Relaxed point defects in SiO2 (P3221)

Each is one defect in a periodic cell, named by the atoms that it adds and removes. Nearby atoms may have rearranged, and its site needn't be the most stable one. Unless it was free, the lattice is the bulk crystal's, which may come from another functional.

As in place of one Si atom (AsO108Si53, charge +1), relaxed in r2SCAN:
162
Lattice="7.3846 -4.2635 -10.8369 0 8.527 -10.8369 7.3846 4.2635 10.8369" pbc="T T T"
O 8.692 5.459 -17.456
O 5.719 3.648 -16.899
Si 6.233 2.262 -16.258
O 7.707 2.505 -15.636
O 7.693 6.03 -15.083
Si 8.678 1.996 -14.446
Si 11.171 6.25 -14.446
Si 6.221 6.265 -14.439
O 8.154 0.615 -13.81
O 5.705 4.881 -13.801
O 10.629 4.87 -13.819
O 8.756 3.121 -13.293
O 6.297 7.384 -13.279
O 11.216 7.381 -13.297
Si 7.216 0 -12.643
Si 4.767 4.262 -12.636
Si 9.693 4.264 -12.644
O 6.288 1.151 -12.004
O 3.831 5.411 -11.989
O 8.764 5.419 -12.014
O 8.151 -0.617 -11.473
O 10.627 3.647 -11.48
O 5.703 3.652 -11.469
O 3.24 7.921 -11.466
O 8.174 7.917 -11.481
O 13.088 7.91 -11.483
Si 8.676 -1.998 -10.84
Si 6.229 2.266 -10.834
Si 3.785 6.542 -10.84
Si 8.704 6.534 -10.843
Si 13.605 6.526 -10.847
O 7.695 2.499 -10.205
O 5.24 6.781 -10.196
O 10.167 6.766 -10.206
O 5.233 1.769 -9.662
O 10.156 1.754 -9.676
O 7.703 6.033 -9.674
O 12.624 6.026 -9.667
O 7.708 -2.507 -9.648
O 2.79 6.066 -9.64
Si 1.302 6.205 -9.074
Si 6.234 -2.262 -9.027
Si 3.769 2.002 -9.028
Si 8.695 2.001 -9.038
Si 6.245 6.27 -9.034
Si 11.158 6.262 -9.033
O 3.301 9.095 -8.463
O 8.17 0.616 -8.395
O 5.706 4.889 -8.396
O 10.634 4.877 -8.398
O 8.174 9.143 -8.393
O 13.106 9.142 -8.384
O 6.305 -1.146 -7.858
O 3.826 3.132 -7.868
O 8.759 3.117 -7.871
O 6.297 7.385 -7.863
O 11.228 7.379 -7.866
O 1.306 7.336 -7.83
Si 7.222 0.022 -7.233
Si 4.77 4.271 -7.236
Si 9.697 4.263 -7.232
As 2.316 8.528 -7.223
Si 7.243 8.527 -7.225
Si 12.159 8.527 -7.224
O 11.211 1.133 -6.583
O 6.293 1.168 -6.59
O 3.83 5.446 -6.614
O 8.764 5.413 -6.592
O 13.69 5.411 -6.592
O 6.297 9.67 -6.588
O 11.229 9.675 -6.583
O 3.248 -0.613 -6.051
O 8.167 -0.592 -6.058
O 0.783 3.647 -6.053
O 10.63 3.643 -6.066
O 8.17 7.911 -6.055
O 5.686 3.668 -6.05
O 3.297 7.958 -5.981
Si 3.774 -1.998 -5.416
Si 8.686 -1.939 -5.374
Si 1.311 2.262 -5.412
Si 6.226 2.281 -5.417
Si 11.153 2.262 -5.422
Si 3.798 6.476 -5.384
Si 8.707 6.527 -5.422
O 5.24 -1.763 -4.782
O 10.175 -1.801 -4.809
O 2.771 2.508 -4.773
O 7.689 2.513 -4.781
O 12.617 2.495 -4.788
O 5.247 6.751 -4.769
O 10.17 6.763 -4.785
O 5.231 1.77 -4.251
O 10.151 1.76 -4.258
O 2.759 6.021 -4.256
O 7.71 6.021 -4.251
O 5.241 10.273 -4.254
O 12.629 6.026 -4.247
O 10.166 10.287 -4.244
Si 3.77 2 -3.609
Si 8.691 2.005 -3.617
Si 13.614 1.997 -3.616
Si 6.259 6.25 -3.598
Si 11.162 6.261 -3.612
Si 8.703 10.52 -3.608
O 3.243 0.617 -2.968
O 8.168 0.611 -2.989
O 13.09 0.61 -2.98
O 5.712 4.869 -2.976
O 10.633 4.878 -2.974
O 8.176 9.137 -2.967
O 3.836 3.114 -2.438
O 8.76 3.115 -2.444
O 13.672 3.113 -2.446
O 6.308 7.372 -2.44
O 11.222 7.38 -2.445
O 8.762 11.636 -2.438
Si 2.306 0 -1.806
Si 7.24 0.005 -1.811
Si 12.153 0.002 -1.814
Si 4.772 4.264 -1.806
Si 9.698 4.264 -1.806
Si 7.239 8.524 -1.802
O 1.37 1.144 -1.159
O 11.224 1.15 -1.17
O 6.308 1.158 -1.175
O 3.836 5.413 -1.175
O 8.76 5.413 -1.169
O 6.298 9.672 -1.171
O 10.632 3.65 -0.637
O 5.709 3.658 -0.634
O 8.165 7.916 -0.623
Si 6.258 2.277 -0.014
Si 11.163 2.267 -0.001
Si 3.77 6.527 -0.004
Si 8.691 6.523 0.004
O 2.758 2.502 0.643
O 7.71 2.504 0.638
O 12.63 2.499 0.634
O 5.231 6.757 0.638
O 10.151 6.767 0.645
O 7.693 11.025 0.635
O 5.246 1.774 1.156
O 10.171 1.762 1.172
O 7.689 6.014 1.169
Si 3.798 2.05 1.771
Si 8.708 2 1.809
Si 6.226 6.247 1.804
O 5.688 4.86 2.438
O 8.171 9.121 2.448
O 10.634 4.884 2.454
O 3.829 3.083 2.999
O 8.765 3.116 2.977
O 6.292 7.363 2.976
Si 4.77 4.257 3.623
Si 9.698 4.264 3.618
Si 7.223 8.507 3.621
O 8.76 5.411 4.257
O 5.704 3.638 4.784
Si 6.245 2.258 5.42
O 7.703 2.493 6.06
O 7.695 6.026 6.591

Te in place of one Si atom (O48Si23Te, charge +2), loosely relaxed in r2SCAN:
72
Lattice="-4.9231 -8.527 0 -9.8461 0 0 0 0 -10.8369" pbc="T T T"
O -9.536 -1.828 -10.26
O -11.994 -6.003 -10.233
O -7.014 -6.011 -10.228
O -4.618 -1.723 -10.194
O -9.475 -6.701 -9.691
O -2.147 -2.506 -9.67
O -4.554 -6.777 -9.601
O -7.051 -2.471 -9.631
Si -8.571 -2.434 -9.153
Si -10.931 -6.424 -9.129
Si -6.056 -6.519 -9.028
Si -3.608 -2.243 -9.042
O -11.415 -7.979 -8.563
O -6.575 -7.9 -8.38
O -9.096 -3.751 -8.424
O -4.148 -3.625 -8.401
O -6.01 -5.392 -7.857
O -3.551 -1.133 -7.867
O -10.964 -5.487 -7.824
O -8.658 -1.288 -7.847
Si -5.1 -4.216 -7.253
Te -12.498 -8.522 -7.221
Si -10.02 -4.308 -7.197
Si -2.599 0 -7.224
O -8.474 -7.39 -6.586
O -13.582 -7.224 -6.609
O -10.935 -3.134 -6.594
O -6.046 -3.035 -6.632
O -1.657 -0.628 -6.066
O -9.073 -4.9 -6.046
O -4.18 -4.768 -6.02
O -6.497 -0.545 -5.877
Si -8.532 -6.284 -5.408
Si -10.981 -2.01 -5.421
Si -3.649 -6.087 -5.295
Si -6.011 -2.104 -5.322
O -11.975 -6.055 -4.819
O -7.071 -6.024 -4.778
O -9.478 -1.755 -4.848
O -4.552 -1.835 -4.764
O -9.542 -6.806 -4.257
O -4.613 -6.697 -4.19
O -7.071 -2.529 -4.218
O -2.092 -2.522 -4.221
Si -10.987 -6.557 -3.597
Si -6.112 -6.513 -3.574
Si -8.558 -2.274 -3.608
Si -3.549 -2.309 -3.561
O -11.569 -7.93 -2.993
O -6.594 -7.928 -2.986
O -9.114 -3.658 -3.016
O -4.118 -3.696 -2.958
O -10.941 -5.444 -2.436
O -6.061 -5.394 -2.414
O -8.502 -1.157 -2.448
O -3.533 -1.172 -2.421
Si -10.02 -4.268 -1.824
Si -5.097 -4.26 -1.788
Si -7.577 0 -1.807
Si -2.605 -0.001 -1.808
O -13.427 -7.37 -1.167
O -8.454 -7.352 -1.199
O -10.982 -3.132 -1.199
O -6.017 -3.082 -1.179
O -9.044 -4.833 -0.651
O -4.195 -4.871 -0.593
O -6.649 -0.596 -0.618
O -1.677 -0.601 -0.626
Si -8.472 -6.221 -0.053
Si -3.635 -6.255 -0.005
Si -6.064 -1.97 -0.016
Si -1.189 -2.014 -0.038

Te in place of one Si atom (O48Si23Te), loosely relaxed in r2SCAN:
72
Lattice="-4.9231 -8.527 0 -9.8461 0 0 0 0 -10.8369" pbc="T T T"
Si -10.944 -1.92 -10.753
O -11.989 -5.652 -10.387
O -4.588 -1.835 -10.276
O -7.053 -6.005 -10.197
O -9.481 -1.669 -10.116
O -9.564 -6.734 -9.82
O -7.031 -2.548 -9.703
O -4.572 -6.659 -9.615
O -2.107 -2.384 -9.578
Si -11.05 -6.388 -9.297
O -11.885 -7.739 -9.018
Si -6.048 -6.444 -9.006
Si -8.456 -2.258 -9.01
Si -3.614 -2.212 -9.042
O -9.068 -3.625 -8.404
O -6.592 -7.804 -8.321
O -4.111 -3.564 -8.323
O -10.881 -5.487 -7.945
O -6.027 -5.289 -7.867
O -3.632 -1.017 -7.948
O -8.248 -1.211 -7.778
Si -9.992 -4.307 -7.266
Te -11.892 -8.479 -7.187
Si -7.549 -8.506 -7.224
Si -5.073 -4.183 -7.182
O -13.257 -7.288 -6.648
O -10.97 -3.212 -6.597
O -8.529 -7.442 -6.503
O -5.983 -3.017 -6.512
O -9.044 -4.912 -6.105
O -1.694 -0.703 -6.122
O -4.159 -4.851 -6.024
Si -8.539 -6.264 -5.393
Si -13.414 -6.224 -5.416
Si -11.004 -2.07 -5.447
O -7.02 -0.799 -5.407
Si -6.169 -2.143 -5.147
O -7.041 -6.083 -4.833
O -11.965 -5.977 -4.754
O -9.536 -1.854 -4.821
O -4.694 -1.786 -4.6
O -4.575 -6.799 -4.292
O -2.176 -2.535 -4.28
O -9.522 -6.664 -4.174
O -7.108 -2.901 -4.071
Si -6.047 -6.585 -3.662
Si -8.567 -2.326 -3.61
Si -10.999 -6.47 -3.546
Si -3.588 -2.309 -3.547
O -6.545 -7.985 -3.031
O -4.11 -3.716 -2.958
O -9.246 -3.623 -2.961
O -11.508 -7.857 -2.926
O -6.034 -5.464 -2.503
O -8.447 -1.129 -2.52
O -11.019 -5.381 -2.354
O -3.446 -1.22 -2.361
Si -5.138 -4.296 -1.854
Si -12.46 -8.523 -1.809
Si -2.53 -0.012 -1.809
Si -10.065 -4.237 -1.737
O -6.07 -3.13 -1.252
O -8.374 -7.343 -1.24
O -13.372 -7.39 -1.098
O -10.931 -3.082 -1.031
O -9.008 -4.841 -0.675
O -6.585 -0.657 -0.689
O -4.282 -4.886 -0.641
O -1.592 -0.544 -0.602
Si -8.478 -6.235 -0.069
Si -6.065 -2.039 -0.063
Si -3.615 -6.196 -0.004

Te in place of one Si atom (O48Si23Te, charge -2), loosely relaxed in r2SCAN:
72
Lattice="-4.9231 -8.527 0 -9.8461 0 0 0 0 -10.8369" pbc="T T T"
Si -10.897 -1.942 -10.739
Si -6.291 -1.663 -10.521
O -11.929 -6.253 -10.352
O -4.647 -1.654 -10.297
O -9.44 -7.072 -9.97
O -7.04 -6.038 -9.998
O -9.562 -1.775 -9.87
O -2.214 -2.343 -9.712
O -4.569 -6.595 -9.616
O -7.192 -2.598 -9.491
Si -10.952 -7.165 -9.385
O -6.443 -0.179 -9.402
Si -3.671 -2.037 -9.105
Si -5.962 -6.37 -8.854
Si -8.652 -2.657 -8.804
O -9.349 -4.162 -8.707
O -4.087 -3.389 -8.326
O -6.399 -7.725 -8.077
O -3.602 -0.789 -8.064
O -10.819 -6.25 -8.012
O -5.896 -5.184 -7.758
Si -10.077 -4.915 -7.459
O -8.695 -2.187 -7.282
Si -5.05 -3.94 -7.154
Si -2.442 -0.127 -7.172
Te -8.572 -0.084 -6.878
O -6.013 -2.765 -6.664
O -13.26 -6.561 -6.649
O -11.075 -3.904 -6.638
O -1.558 -1.317 -6.576
O -8.932 -5.36 -6.393
O -6.732 -0.313 -6.07
O -8.025 -7.801 -5.988
O -4.202 -4.317 -5.828
Si -11.135 -2.61 -5.653
Si -6.208 -1.702 -5.466
Si -8.439 -6.411 -5.29
Si -3.552 -5.722 -5.326
O -9.828 -2.417 -4.755
O -4.804 -1.481 -4.673
O -11.966 -5.581 -4.573
O -2.478 -2.683 -4.555
O -7.138 -5.812 -4.546
O -7.213 -2.357 -4.374
O -9.602 -6.721 -4.218
O -4.551 -6.318 -4.195
Si -8.653 -2.287 -3.682
Si -3.72 -2.152 -3.68
Si -11.023 -6.366 -3.536
Si -5.988 -6.272 -3.492
O -6.282 -7.788 -3.012
O -11.71 -7.715 -2.992
O -4.331 -3.358 -2.811
O -8.764 -0.936 -2.786
O -8.806 -3.59 -2.741
O -3.214 -1.033 -2.623
O -10.77 -5.349 -2.308
O -6.009 -5.259 -2.243
Si -12.714 -8.459 -1.952
Si -7.225 -8.464 -1.896
Si -9.809 -4.23 -1.663
Si -5.149 -4.037 -1.57
O -8.117 -7.268 -1.296
O -13.628 -7.332 -1.215
O -10.748 -3.086 -1.029
O -6.923 -0.75 -0.907
O -6.103 -3.044 -0.806
O -1.439 -0.577 -0.684
O -4.026 -4.769 -0.612
O -8.899 -4.893 -0.534
Si -8.368 -6.311 -0.018
Si -3.611 -6.224 -0.031

Te in place of one Si atom (O48Si23Te, charge -4), loosely relaxed in r2SCAN:
72
Lattice="-4.9231 -8.527 0 -9.8461 0 0 0 0 -10.8369" pbc="T T T"
Si -13.518 -6.37 -10.789
Si -8.471 -6.28 -10.816
Si -6.241 -2.293 -10.754
O -12.083 -6.192 -10.109
O -9.694 -2.468 -10.098
O -4.845 -1.785 -10.106
O -9.65 -7.024 -10.032
O -2.461 -2.766 -10.034
O -4.887 -6.131 -9.777
O -7.383 -5.754 -9.752
O -7.27 -2.78 -9.655
Si -10.978 -6.851 -9.097
Si -3.599 -2.055 -9.133
Si -6.105 -5.935 -8.756
Si -8.721 -2.42 -8.761
O -3.049 -0.654 -8.56
O -11.363 -8.279 -8.543
O -10.626 -5.763 -7.969
O -8.852 -3.888 -8.039
O -6.347 -7.265 -7.881
O -3.973 -3.017 -7.91
O -5.997 -4.66 -7.776
Te -8.345 -0.277 -7.77
O -10.111 -1.74 -7.537
Si -7.388 -8.35 -7.304
O -3.562 -6.104 -7.261
Si -9.972 -4.587 -7.112
Si -5.08 -3.638 -6.902
O -8.614 -7.537 -6.622
O -11.116 -3.643 -6.493
O -6.021 -2.397 -6.408
O -1.893 -0.703 -6.1
Si -10.819 -2.091 -5.953
O -9.145 -5.151 -5.837
Si -3.607 -5.835 -5.734
O -4.373 -4.329 -5.61
Si -8.643 -6.577 -5.317
O -11.43 -8.457 -5.025
O -9.441 -1.939 -5.026
Si -6.061 -1.461 -5.048
O -12.064 -5.987 -4.895
O -4.6 -6.771 -4.768
O -7.165 -6.384 -4.72
O -4.518 -1.56 -4.575
O -1.972 -2.453 -4.473
O -9.571 -7.129 -4.15
O -7.033 -2.326 -4.033
Si -11.215 -6.994 -3.917
Si -5.853 -6.54 -3.812
Si -8.623 -2.313 -3.701
Si -3.299 -2.103 -3.683
O -9.04 -3.752 -3.099
O -5.733 -5.214 -2.89
O -5.995 -7.804 -2.809
O -10.893 -5.663 -2.753
O -3.88 -3.334 -2.796
O -11.947 -7.821 -2.693
O -3.098 -0.918 -2.571
O -8.833 -1.221 -2.497
Si -10.032 -4.538 -2.07
Si -4.819 -4.288 -1.933
Si -7.014 -8.504 -1.769
Si -7.841 -0.215 -1.695
O -10.979 -3.413 -1.355
O -3.825 -5.227 -1.082
O -7.791 -7.338 -0.991
O -9.047 -5.078 -0.877
O -5.828 -3.5 -0.945
O -6.794 -1.079 -0.826
O -13.636 -7.812 -0.69
O -1.346 -0.874 -0.66
Si -11.022 -2.39 -0.111

Te in place of one Si atom (O48Si23Te, charge -3, atomic moments summing to 0.7 μB), loosely relaxed in r2SCAN:
72
Lattice="-4.9231 -8.527 0 -9.8461 0 0 0 0 -10.8369" pbc="T T T"
Si -6.048 -2.123 -10.807
Si -8.398 -6.26 -10.722
Si -13.223 -6.337 -10.582
O -11.786 -5.386 -10.459
O -9.419 -2.048 -10.429
O -4.578 -1.851 -10.182
O -7.047 -5.972 -9.96
O -9.554 -6.772 -9.692
O -2.092 -2.488 -9.682
O -4.634 -6.496 -9.585
O -7.051 -2.448 -9.584
O -12.205 -7.418 -9.439
Si -11.054 -6.301 -9.329
Si -8.585 -2.278 -9.055
Si -3.553 -2.293 -9.011
Si -5.873 -6.43 -8.581
O -6.72 -7.839 -8.374
O -9.088 -3.712 -8.447
O -4.059 -3.627 -8.282
O -8.93 -1.109 -8.045
O -10.944 -5.488 -7.908
O -3.491 -1.168 -7.86
O -6.238 -4.981 -7.834
Si -9.999 -4.341 -7.28
Si -2.559 -0.038 -7.184
O -4.85 -6.864 -7.122
Si -5.107 -4.091 -7.11
Te -12.33 -8.495 -7
O -10.924 -3.224 -6.556
O -5.879 -2.804 -6.484
O -8.458 -7.512 -6.45
O -9.048 -4.961 -6.133
O -1.647 -0.729 -6.027
O -4.226 -4.777 -5.936
Si -3.91 -6.439 -5.826
Si -8.598 -6.317 -5.39
Si -10.904 -2.089 -5.402
O -6.213 -0.339 -5.346
Si -5.881 -1.88 -5.149
O -12.238 -6.172 -4.951
O -9.407 -1.888 -4.826
O -7.187 -6.027 -4.677
O -4.377 -1.905 -4.594
O -4.73 -6.971 -4.473
O -9.683 -6.73 -4.291
O -6.946 -2.55 -4.1
O -1.949 -2.569 -4.128
Si -11.21 -6.531 -3.77
Si -6.058 -6.604 -3.673
Si -8.457 -2.305 -3.576
Si -3.4 -2.391 -3.435
O -6.592 -7.967 -2.981
O -11.589 -7.826 -2.887
O -9.009 -3.675 -2.935
O -3.988 -3.731 -2.805
O -11.033 -5.329 -2.669
O -5.872 -5.498 -2.517
O -8.5 -1.122 -2.472
O -3.39 -1.246 -2.289
Si -10.035 -4.358 -1.862
Si -4.969 -4.426 -1.713
Si -7.529 -0.03 -1.75
Si -2.488 -0.031 -1.725
O -10.986 -3.185 -1.264
O -5.975 -3.325 -1.054
O -8.298 -7.428 -1.033
O -13.311 -7.483 -0.95
O -6.499 -0.814 -0.785
O -9.078 -5.018 -0.732
O -4.066 -5.062 -0.612
O -1.486 -0.654 -0.633
Si -10.941 -2.108 -0.065

Te in place of one Si atom (O48Si23Te, charge -1, atomic moments summing to 0.6 μB), loosely relaxed in r2SCAN:
72
Lattice="-4.9231 -8.527 0 -9.8461 0 0 0 0 -10.8369" pbc="T T T"
Si -8.572 -6.326 -10.764
Si -3.601 -6.221 -10.804
Si -10.931 -2.008 -10.799
O -4.677 -1.83 -10.211
O -12.011 -6.065 -10.107
O -7.202 -5.955 -10.006
O -9.516 -1.836 -10.046
O -7.112 -2.769 -9.804
O -9.622 -6.995 -9.742
O -4.705 -6.539 -9.679
O -2.181 -2.524 -9.737
Si -3.617 -2.245 -9.067
Si -11.064 -6.799 -8.987
Si -8.521 -2.649 -9.029
Si -6.095 -6.339 -8.908
O -9.204 -4.08 -8.661
O -11.661 -8.197 -8.489
O -4.061 -3.595 -8.311
O -6.514 -7.75 -8.245
O -3.508 -1.034 -8.009
O -10.844 -5.776 -7.747
O -6.006 -5.211 -7.747
O -8.327 -1.998 -7.595
Si -9.987 -4.502 -7.3
Te -13.311 -8.526 -7.229
Si -7.491 -8.526 -7.225
Si -5.076 -4.029 -7.122
O -13.236 -6.529 -6.853
O -10.92 -3.319 -6.679
O -5.939 -2.761 -6.673
O -8.43 -7.484 -6.449
O -1.602 -0.779 -6.199
O -8.975 -4.932 -6.105
O -6.766 -0.34 -5.94
O -4.293 -4.462 -5.765
Si -11.017 -2.181 -5.528
Si -8.55 -6.298 -5.364
Si -3.606 -5.895 -5.415
Si -6.157 -1.732 -5.439
O -9.627 -1.965 -4.757
O -7.126 -6.045 -4.663
O -4.708 -1.53 -4.699
O -12.056 -5.769 -4.618
O -4.606 -6.73 -4.423
O -2.28 -2.557 -4.429
O -7.095 -2.462 -4.309
O -9.627 -6.729 -4.244
Si -3.654 -2.19 -3.675
Si -5.999 -6.553 -3.632
Si -11.062 -6.462 -3.562
Si -8.538 -2.309 -3.624
O -6.439 -7.954 -2.962
O -4.143 -3.582 -3.03
O -11.614 -7.839 -2.929
O -8.945 -3.703 -2.902
O -8.534 -1.131 -2.5
O -3.401 -1.142 -2.457
O -5.865 -5.473 -2.444
O -10.909 -5.402 -2.353
Si -4.989 -4.262 -1.85
Si -9.931 -4.28 -1.755
Si -7.606 -0.012 -1.792
Si -2.474 -0.004 -1.791
O -8.306 -7.363 -1.15
O -5.984 -3.162 -1.237
O -10.822 -3.075 -1.166
O -13.443 -7.419 -1.068
O -3.99 -4.834 -0.713
O -6.672 -0.713 -0.673
O -9.072 -4.935 -0.569
O -1.561 -0.604 -0.596
Si -6.122 -2.091 -0.038

Te in place of one Si atom (O48Si23Te, charge +1, atomic moments summing to 0.8 μB), loosely relaxed in r2SCAN:
72
Lattice="-4.9231 -8.527 0 -9.8461 0 0 0 0 -10.8369" pbc="T T T"
Si -3.659 -6.273 -10.803
Si -6.069 -1.967 -10.831
O -9.539 -2.052 -10.504
O -7.146 -5.945 -10.17
O -12.048 -6.098 -10.134
O -4.636 -1.694 -10.146
O -9.563 -6.79 -9.67
O -4.684 -6.738 -9.65
O -7.081 -2.499 -9.66
O -2.17 -2.531 -9.709
Si -8.63 -2.394 -9.24
Si -11.005 -6.56 -9.01
Si -6.138 -6.463 -9.012
Si -3.609 -2.252 -9.026
O -11.473 -8.017 -8.372
O -6.633 -7.853 -8.368
O -9.078 -3.689 -8.406
O -4.168 -3.627 -8.392
O -8.904 -1.015 -8.338
O -10.941 -5.477 -7.818
O -6.062 -5.341 -7.838
O -3.485 -1.176 -7.83
Si -9.996 -4.311 -7.215
Si -5.115 -4.196 -7.22
Si -2.572 -0.012 -7.194
Te -7.661 -0.238 -7.105
O -13.528 -7.239 -6.655
O -10.918 -3.155 -6.57
O -6.014 -2.991 -6.577
O -8.446 -7.433 -6.514
O -9.034 -4.908 -6.068
O -1.58 -0.632 -6.064
O -4.189 -4.791 -6.019
O -6.268 -0.467 -5.752
Si -8.517 -6.28 -5.39
Si -3.647 -6.157 -5.379
Si -10.908 -2.017 -5.42
Si -5.911 -2.027 -5.272
O -9.372 -1.796 -4.899
O -11.985 -6.072 -4.848
O -4.414 -1.911 -4.753
O -7.065 -5.998 -4.745
O -9.531 -6.776 -4.234
O -4.601 -6.729 -4.225
O -6.974 -2.503 -4.159
O -1.96 -2.486 -4.16
Si -11.006 -6.553 -3.635
Si -6.067 -6.488 -3.574
Si -8.484 -2.277 -3.605
Si -3.437 -2.316 -3.527
O -11.554 -7.911 -2.968
O -9.08 -3.632 -2.97
O -6.572 -7.877 -2.94
O -3.992 -3.69 -2.898
O -10.98 -5.414 -2.503
O -8.505 -1.121 -2.482
O -5.974 -5.358 -2.428
O -3.496 -1.142 -2.424
Si -10.078 -4.257 -1.851
Si -12.502 -8.511 -1.802
Si -7.522 -8.489 -1.785
Si -5.015 -4.241 -1.769
O -11.132 -3.148 -1.315
O -13.44 -7.369 -1.156
O -8.469 -7.34 -1.171
O -5.944 -3.064 -1.172
O -9.191 -4.864 -0.631
O -4.135 -4.86 -0.569
O -6.659 -0.607 -0.623
O -1.685 -0.603 -0.612
Si -1.245 -2.069 -0.114
Si -8.588 -6.229 -0.002
